Relaxed structures: amorphous Al44Hf24Sc21Y11 oxynitride with 30% N

A learned potential made each cell by melting and quenching, and DFT then relaxed it at 0 K.

A cell of the glass, with its volume free (Al18Hf10N18O41Sc9Y5), relaxed in r2SCAN+rVV10:
101
Lattice="10.7937 0 0 0 10.7937 0 0 0 10.7937" pbc="T T T"
N 2.002 2.918 0.137
O 7.359 2.557 0.215
Al 2.005 4.767 0.276
O 5.131 1.214 0.517
O 3.246 6.02 0.469
O 8.667 7.865 0.584
N 3.162 10.317 0.633
Al 5.336 5.815 0.834
N 5.24 7.676 0.94
Hf 9.368 2.505 0.996
O 0.271 6.735 1.136
N 0.192 9.671 1.063
N 7.151 5.424 1.225
Sc 8.773 9.938 1.164
Sc 9.199 5.8 1.516
Al 6.472 1.771 1.571
Al 3.905 0.746 1.813
Al 1.572 2.738 1.917
O 2.637 8.033 1.95
O 1.694 4.529 2.111
N 7.934 0.84 2.217
O 4.597 4.931 2.151
N 0.063 1.749 2.382
O 3.143 2.186 2.621
O 8.7 3.747 2.63
Hf 4.693 8.727 2.582
Al 0.181 10.721 2.631
Hf 2.878 6.151 2.723
Hf 0.371 8.031 2.686
Al 6.983 4.418 2.791
O 6.772 8.845 2.993
N 5.006 0.061 3.129
N 5.955 2.797 3.115
Al 4.272 3.519 3.081
O 9.617 9.501 3.132
Al 6.906 10.55 3.316
O 9.644 6.692 3.399
O 4.276 7.229 3.792
O 1.262 9.868 3.805
O 1.382 6.76 3.936
Y 8.944 2.02 4.02
O 6.853 5.552 4.12
O 3.639 4.573 4.384
Y 7.883 7.612 4.432
Al 5.459 1.4 4.508
N 7.115 0.645 4.903
Sc 5.222 5.961 5.084
O 0.383 3.561 5.23
Y 10.73 5.713 5.268
O 10.127 0.503 5.559
O 6.037 7.642 5.749
Hf 1.038 10.005 5.766
N 4.372 1.804 5.917
O 8.613 2.948 5.966
Y 2.504 3.612 5.963
O 8.637 9.004 6.009
O 8.697 6.338 6.263
O 2.976 9.725 6.351
Hf 8.165 0.048 6.469
O 1.617 1.215 6.649
Sc 10.544 2.257 6.638
O 1.762 5.683 6.575
O 0.461 8.293 6.64
Al 3.307 0.571 6.823
O 5.708 5.217 6.965
Al 7.32 5.86 7.371
Y 5.356 8.685 7.502
Al 7.978 2.923 7.573
Al 4.795 2.317 7.7
Hf 9.085 7.922 7.693
O 6.739 10.419 7.827
N 8.969 1.363 8.049
N 3.443 3.545 8.003
Hf 1.52 7.066 8.06
O 6.443 2.435 8.279
O 0.365 3.323 8.258
O 8.15 4.526 8.264
Sc 4.333 5.256 8.479
O 3.636 7.145 8.512
N 7.205 7.391 8.455
N 3.816 0.943 8.58
N 10.332 6.61 8.686
O 9.62 9.464 8.915
Hf 2.074 2.349 9.061
Al 10.063 0.357 9.157
Al 10.584 4.81 9.215
O 0.978 0.554 9.435
Sc 7.336 0.826 9.471
O 1.526 5.333 9.484
O 4.86 9.221 9.603
N 1.621 8.521 9.67
O 5.492 5.045 10.02
Al 4.336 0.067 10.085
Sc 7.412 4.399 10.228
Sc 10.537 7.951 10.412
Sc 6.841 8.153 10.439
O 9.272 0.818 10.638
Hf 3.415 8.015 10.566
Al 1.503 10.116 10.65
O 7.149 10.076 10.701
N 9.642 4.273 10.757

A cell of the glass, with its volume free (Al18Hf10N17O41Sc9Y4), relaxed in r2SCAN+rVV10:
99
Lattice="10.6814 0 0 0 10.6814 0 0 0 10.6814" pbc="T T T"
O 1.929 1.313 0.038
N 9.055 7.472 0.037
N 8.536 10.163 0.048
N 5.812 6.763 0.116
Hf 7.167 8.313 0.238
N 5.096 4.219 0.683
O 0.955 6.449 0.937
O 4.21 1.111 1.081
O 2.546 3.799 1.083
Hf 2.052 8.268 1.249
O 8.538 2.354 1.312
Al 4.463 10.017 1.298
Hf 7.457 0.538 1.438
Sc 7.042 3.721 1.448
Al 5.032 5.931 1.604
N 6.202 9.555 1.743
Al 2.365 1.063 1.815
O 9.016 5.086 1.78
Sc 9.93 7.053 1.83
Sc 10.168 3.223 1.938
N 3.595 7.095 2.001
O 2.839 10.004 2.12
O 0.552 1.295 2.19
N 0.298 8.751 2.317
O 6.474 2.05 2.771
Al 2.582 3.779 2.858
N 6.402 5.28 2.938
Al 10.558 10.504 2.962
N 8.697 0.14 3.105
O 0.902 4.192 3.135
N 2.98 2.043 3.379
O 8.823 7.318 3.632
O 3.524 4.999 3.711
Al 8.016 1.752 3.762
Al 3.339 6.788 3.756
N 8.979 3.26 3.939
Hf 8.385 5.259 3.948
Sc 4.99 1.762 4.22
Y 7.609 9.187 4.254
Al 2.288 0.868 4.628
N 0.848 10.39 4.586
Hf 5.376 5.167 4.665
Y 0.156 7.98 4.706
O 2.238 7.638 4.782
O 6.932 0.939 5.013
Y 0.272 3.463 4.998
O 4.653 7.091 4.987
O 3.848 0.049 5.113
O 5.215 3.302 5.384
O 10.001 5.416 5.355
O 7.165 5.407 5.606
O 9.423 9.285 5.751
O 1.548 1.783 5.983
Hf 3.423 8.932 5.953
O 7.012 8.751 6.309
O 9.402 1.334 6.473
Al 7.612 1.358 6.524
O 2.364 4.279 6.476
Hf 0.265 10.597 6.54
O 10.646 7.258 6.877
Al 10.255 5.558 7.19
N 1.819 9.341 7.178
O 7.781 2.982 7.309
Sc 8.71 8.115 7.324
Al 1.732 2.88 7.444
O 10.636 3.731 7.355
Sc 7.059 4.827 7.519
Al 6.184 9.536 7.634
Al 9.44 2.554 7.748
N 4.444 9.051 7.715
Sc 3.622 4.8 7.868
O 8.639 5.956 7.917
N 6.934 0.521 7.962
O 5.471 5.927 8.243
O 1.046 1.356 8.283
Sc 1.171 7.719 8.4
O 9.832 9.35 8.394
O 5.35 3.544 8.72
Al 5.857 1.813 8.78
O 0.273 5.804 8.943
O 4.23 1.269 8.979
O 6.776 8.541 8.983
Y 2.715 10.467 9.028
N 2.47 3.544 9.065
N 2.875 6.49 9.082
Hf 4.601 7.615 9.236
O 9.498 1.801 9.307
Al 8.107 0.709 9.467
Al 0.603 2.141 9.869
O 7.537 4.532 9.911
Al 5.85 5.047 9.91
Sc 9.251 5.445 10.119
O 1.056 8.942 10.125
Al 9.916 9.087 10.182
O 6.731 1.587 10.325
Hf 1.718 5.096 10.312
Hf 3.863 2.716 10.529
O 3.808 9.092 10.546
O 0.062 3.722 10.601

A cell of the glass, with its volume free (Al19Hf10N18O41Sc8Y5), relaxed in r2SCAN+rVV10:
101
Lattice="10.7747 0 0 0 10.7747 0 0 0 10.7747" pbc="T T T"
N 0.335 0.996 0.064
O 5.429 7.349 0.142
O 8.406 6.94 0.389
O 3.294 1.06 0.511
Al 1.751 2.076 0.738
Sc 4.679 5.497 0.741
O 3.024 6.711 0.905
O 7.239 3.876 1.019
Sc 8.938 4.993 0.97
N 9.156 9.544 1.119
O 6.514 9.822 1.182
Al 10.612 10.664 1.438
Hf 5.128 0.63 1.483
Hf 6.909 7.747 1.47
Sc 10.111 7.752 1.53
N 0.453 5.634 1.605
Hf 2.877 8.697 1.567
O 7.239 1.321 1.871
O 1.354 9.947 2.071
O 6.02 6.051 2.182
Al 2.151 5.932 2.263
O 3.572 4.72 2.394
N 1.589 2.256 2.53
Al 7.652 2.932 2.474
N 9.412 3.437 2.544
N 4.167 9.845 2.683
Hf 7.992 10.383 2.743
O 8.969 6.274 2.798
O 4.507 1.822 2.948
O 2.034 7.592 3.061
N 9.914 0.49 3.17
Al 10.603 2.169 3.172
Sc 2.608 0.48 3.351
Hf 10.479 4.958 3.463
N 7.161 8.447 3.454
O 6.725 3.386 3.905
Hf 2.661 3.531 3.857
O 10.063 8.511 3.898
Sc 5.436 5.492 3.973
N 1.682 5.332 4.224
O 4.353 7.152 4.419
Al 10.619 10.088 4.434
N 6.842 0.263 4.466
Hf 5.508 9.31 4.456
Al 2.592 6.948 4.603
Hf 8.595 7.35 4.608
O 0.324 3.035 4.68
Sc 5.257 1.846 4.862
O 1.493 10.439 4.876
O 3.026 1.894 4.983
O 4.313 4.113 4.988
O 9.858 5.76 5.22
O 7.131 5.626 5.314
Al 7.4 3.785 5.51
Al 8.078 0.614 5.793
O 4.484 10.73 5.792
O 9.608 10.412 5.923
N 8.651 2.499 6.15
Al 10.479 2.813 6.329
N 5.782 8.412 6.26
N 2.382 7.094 6.398
Hf 0.641 5.893 6.476
Y 2.433 0.665 6.61
O 8.354 7.627 6.552
N 6.104 3.079 6.67
Al 4.189 7.403 6.707
Al 4.704 4.205 6.751
Al 6.745 6.819 6.8
O 5.096 5.894 6.92
O 7.086 0.491 7.315
O 0.204 1.42 7.398
N 0.539 4.071 7.409
Al 7.417 2.245 7.642
Hf 5.314 10 7.63
Al 10.396 10.488 7.552
O 3.47 3.528 7.769
O 10.731 7.153 7.776
O 1.265 9.959 7.992
N 4.184 8.322 8.328
O 3.746 0.578 8.429
Al 2.007 4.122 8.54
O 6.941 6.767 8.577
Y 1.946 7.882 8.721
O 9.312 9.928 8.765
Y 8.987 7.728 8.886
O 6.545 9.36 9.192
N 8.051 2.398 9.342
O 1.941 5.694 9.314
Al 5.666 7.796 9.267
Y 10.342 2.68 9.375
Sc 3.998 2.376 9.53
Sc 2.015 0.115 9.743
N 2.005 2.926 9.918
O 10.066 4.726 10.133
Y 7.834 0.053 10.165
O 5.151 3.997 10.156
O 5.761 1.452 10.44
Al 6.661 3.031 10.369
O 0.19 7.533 10.44
Al 0.658 5.81 10.538
O 2.525 9.209 10.455

A cell of the glass, with its volume free (Al18Hf10N17O41Sc9Y4), relaxed in r2SCAN+rVV10:
99
Lattice="10.7197 0 0 0 10.7197 0 0 0 10.7197" pbc="T T T"
O 6.118 5.549 0.102
O 3.267 10.121 0.079
Al 7.573 1.396 0.275
N 7.205 8.282 0.283
Sc 5.175 9.8 0.401
Hf 8.936 5.303 0.593
O 3.194 5.542 0.745
N 10.71 6.254 0.737
Al 8.753 9.12 0.732
O 8.742 0.207 0.993
O 1.049 0.436 0.996
O 4.663 7.88 1.029
Al 4.781 4.505 1.155
N 9.812 3.62 1.252
Hf 1.245 4.72 1.322
Al 6.344 6.982 1.543
O 1.834 8.495 1.631
O 7.171 1.966 1.91
O 7.876 6.014 2.243
Sc 2.543 10.484 2.212
O 9.335 8.608 2.321
Sc 3.466 6.99 2.397
O 4.651 10.6 2.369
N 4.397 3.234 2.636
N 5.167 5.827 2.556
Sc 0.359 7.538 2.618
Al 8.333 0.807 2.663
N 1.171 3.243 2.81
O 1.714 5.995 2.913
Sc 5.575 1.603 3.106
O 6.502 8.035 3.153
Hf 9.938 3.341 3.337
Al 2.798 3.113 3.529
Al 8.049 8.796 3.488
N 7.228 10.462 3.615
O 1.437 9.985 3.785
N 9.404 1.454 3.949
O 3.614 8.405 3.911
O 9.776 5.301 4.009
Al 7.989 5.501 3.992
Hf 5.12 4.63 4.111
Hf 5.351 9.478 4.065
O 2.872 1.542 4.289
N 7.026 3.954 4.429
Y 0.704 1.048 4.73
O 2.956 4.446 4.78
Sc 1.015 5.375 4.84
N 0.864 7.522 4.886
Al 2.194 8.816 4.925
O 5.166 0.584 4.993
O 8.764 8.718 5.045
O 0.402 3.33 5.395
O 7.617 6.42 5.504
Y 8.197 0.199 5.651
O 4.86 6.023 5.784
Al 10.276 8.356 5.832
O 4.882 3.251 5.963
O 5.731 8.741 6.003
Hf 3.797 1.542 6.188
Al 6.93 3.416 6.26
Al 6.168 7.061 6.292
N 2.764 9.716 6.477
N 10.418 10.181 6.499
O 1.711 1.481 6.703
O 7.217 1.742 6.791
O 8.552 4.093 6.849
Hf 3.593 4.821 6.838
O 1.505 5.082 7.028
Al 1.091 3.19 7.06
Al 1.354 10.577 7.278
Hf 8.525 6.053 7.439
N 10.009 7.516 7.548
Sc 4.536 9.559 7.453
O 4.742 0.756 7.778
O 2.984 3.122 7.847
O 6.266 3.88 8.025
N 6.693 6.732 8.097
O 10.677 2.873 8.339
Hf 9.688 9.382 8.348
O 7.742 9.503 8.272
Al 9.014 3.456 8.477
Sc 6.313 1.872 8.647
N 3.977 5.515 8.741
O 0.775 10.604 8.938
Y 0.597 6.125 9.03
Al 5.847 5.254 9.056
N 9.164 5.203 9.211
Al 6.806 8.253 9.201
O 5.032 8.648 9.188
Al 3.274 3.863 9.515
O 1.987 7.781 9.477
N 8.312 2.202 9.585
Sc 3.769 7.126 10.05
O 1.635 3.784 10.234
O 6.168 0.621 10.313
O 10.07 8.942 10.299
O 4.66 3.377 10.433
Y 10.708 1.997 10.473
Hf 1.418 9.457 10.539

A cell of the glass, with its volume free (Al18Hf10N18O41Sc9Y5), relaxed in r2SCAN+rVV10:
101
Lattice="10.6663 0 0 0 10.6663 0 0 0 10.6663" pbc="T T T"
O 1.822 8.289 0.188
Sc 7.438 6.541 0.35
Al 5.116 4.059 0.532
O 4.611 9.26 0.488
Y 10.174 4.382 0.59
Al 2.285 1.292 0.752
N 9.897 10.035 1.024
Al 7.184 2.258 1.108
O 6.891 0.484 1.189
O 3.713 6.852 1.169
Al 0.983 9.403 1.213
N 1.189 2.608 1.432
O 6.324 5.045 1.353
N 8.985 2.631 1.563
O 4.061 3.152 1.713
O 8.901 6.213 1.712
Al 4.827 8.102 1.817
O 1.124 5.475 1.851
O 6.487 7.616 1.952
O 2.175 10.606 1.954
O 0.551 8.179 2.542
Hf 2.306 3.852 2.781
Al 6.565 0.457 2.916
Sc 2.373 7.13 2.867
Sc 9.517 9.396 2.924
Hf 10.641 1.842 3.027
N 6.603 2.407 3.02
Al 4.776 2.343 3.114
O 4.819 0.545 3.273
Al 8.228 3.198 3.259
Y 6.957 6.015 3.291
Hf 10.14 6.218 3.296
O 3.323 5.487 3.429
N 3.933 8.353 3.419
O 7.641 9.989 3.668
O 0.027 0.056 3.88
Sc 3.137 10.217 3.974
N 8.863 4.762 4.067
N 0.905 3.272 4.197
O 9.074 2.15 4.352
N 3.71 3.014 4.391
N 9.214 7.729 4.412
O 1.023 6.474 4.606
O 6.152 4.746 5.029
Sc 4.189 4.945 5.118
O 6.274 7.506 5.063
Al 4.506 7.957 5.126
O 2.213 0.867 5.228
O 1.515 9.07 5.245
Hf 7.799 8.89 5.394
Al 0.074 8.055 5.534
Al 0.687 0.041 5.713
Hf 9.804 3.602 5.767
Hf 2.257 2.736 5.884
N 4.161 9.502 6.024
Y 6.023 2.725 6.089
O 9.7 9.732 6.095
Al 1.662 5.98 6.211
N 3.491 6.689 6.197
O 7.055 0.005 6.288
O 10.591 1.653 6.453
N 0.99 4.316 6.73
Y 7.155 5.905 6.688
O 8.126 2.512 6.934
N 3.894 3.872 6.914
Al 5.384 10.385 6.996
N 0.747 7.313 7.114
Hf 8.9 0.653 7.202
N 9.008 4.985 7.233
O 7.949 7.948 7.249
Hf 2.539 8.678 7.183
O 1.304 10.338 7.433
O 5.112 1.341 7.643
O 6.21 4.146 7.838
O 2.16 2.3 8.204
Sc 4.375 5.789 8.152
Al 0.875 3.591 8.44
Hf 10.139 6.351 8.411
O 5.855 9.549 8.428
O 6.128 6.653 8.649
Al 6.889 8.221 8.633
Al 2.111 0.552 8.748
Sc 7.985 3.677 8.74
Hf 4.286 2.92 8.751
O 3.249 9.843 8.814
O 3.219 7.278 8.95
N 8.819 0.194 9.14
O 10.12 2.932 9.332
O 0.846 5.142 9.467
O 9.879 7.841 9.6
N 3.888 4.639 9.878
O 8.608 5.242 9.898
Y 5.619 0.267 10.108
Al 3.346 8.659 10.108
O 1.167 0.524 10.214
O 3.584 1.411 10.165
O 7.49 8.474 10.244
Al 9.078 9.289 10.173
N 6.195 2.746 10.283
Sc 2.45 6.088 10.545
Sc 9.951 1.21 10.554

A cell of the glass, with its volume free (Al19Hf10N18O41Sc9Y4), relaxed in r2SCAN+rVV10:
101
Lattice="10.7497 0 0 0 10.7497 0 0 0 10.7497" pbc="T T T"
N 1.821 1.233 0.119
Al 2.185 3.079 0.106
Hf 3.882 5.461 0.061
O 10.515 7.414 0.128
Al 7.97 2.083 0.322
O 0.479 3.574 0.381
O 3.211 7.325 0.525
O 9.087 0.6 0.649
Sc 3.645 0.455 0.744
Al 0.311 0.191 0.873
O 8.083 5.885 0.97
O 6.688 1.25 1.279
O 8.85 3.235 1.377
O 5.553 5.534 1.383
N 2.791 4.319 1.453
Hf 7.372 10.027 1.481
Al 10.169 8.134 1.74
Al 10.528 2.898 1.86
Hf 2.517 8.318 2.11
N 0.758 9.406 2.059
O 6.174 8.579 2.249
O 0.086 1.27 2.45
N 3.927 1.74 2.441
Al 5.643 6.924 2.442
N 8.926 9.357 2.541
Al 5.735 1.679 2.707
Al 3.994 3.579 2.712
Y 7.614 4.604 2.757
O 3.592 9.877 2.773
Al 1.788 4.948 2.859
O 9.808 6.863 2.982
O 5.798 3.409 3.128
O 0.238 4.063 3.13
O 1.596 6.713 3.089
O 4.125 7.301 3.253
O 6.325 0.234 3.57
O 6.774 6.486 3.738
Sc 8.317 7.891 3.822
Hf 10.479 10.387 3.779
N 3.129 4.511 4.055
Sc 5.058 9.196 4.096
Sc 3.193 0.9 4.251
O 8.073 3.491 4.49
O 9.072 0.755 4.816
Sc 0.25 6.969 4.799
Al 7.439 0.097 4.923
O 1.36 10.638 4.952
Hf 3.605 6.265 5.085
O 9.972 8.783 5.106
Y 10.208 3.324 5.172
O 7.282 9.102 5.217
O 1.748 2.345 5.307
N 4.456 2.266 5.54
Al 3.085 3.459 5.55
O 4.131 10.305 5.504
O 4.801 7.856 5.623
O 8.659 6.775 5.724
Hf 6.279 3.328 5.817
Sc 6.508 6.866 5.868
N 2.041 7.308 5.883
N 5.403 5.2 6.05
O 0.018 5.288 6.033
O 6.852 1.13 6.228
Al 1.331 0.965 6.421
Al 8.8 8.535 6.656
O 2.858 4.749 6.754
Sc 3.052 8.994 6.796
O 10.596 1.75 6.857
N 8.431 3.631 7.004
Hf 8.68 1.513 7.144
Y 4.701 0.832 7.405
Hf 9.223 5.608 7.427
O 7.317 7.695 7.546
O 8.735 10.18 7.471
Sc 1.586 6.116 7.605
N 2.405 0.235 7.686
O 9.851 7.713 7.928
N 5.787 3.112 7.979
Sc 4.513 4.883 8.006
N 4.458 8.777 8.382
O 1.672 8.128 8.546
Al 7.5 3.444 8.662
O 0.027 5.381 8.687
O 3.084 6.203 9.018
Hf 6.172 8.05 9.095
N 8.241 1.745 9.182
O 8.173 5.036 9.239
Al 0.102 8.273 9.315
Al 1.799 10.742 9.419
Hf 8.83 10.473 9.515
N 5.616 6.128 9.561
Al 3.155 8.077 9.561
Al 5.135 2.693 9.694
N 3.613 3.674 9.745
O 4.753 1.009 9.839
N 0.069 10.055 9.833
N 7.393 9.272 10.328
O 6.647 3.444 10.521
O 2.81 9.599 10.521
Al 6.86 5.326 10.61
Y 9.928 5.271 10.696
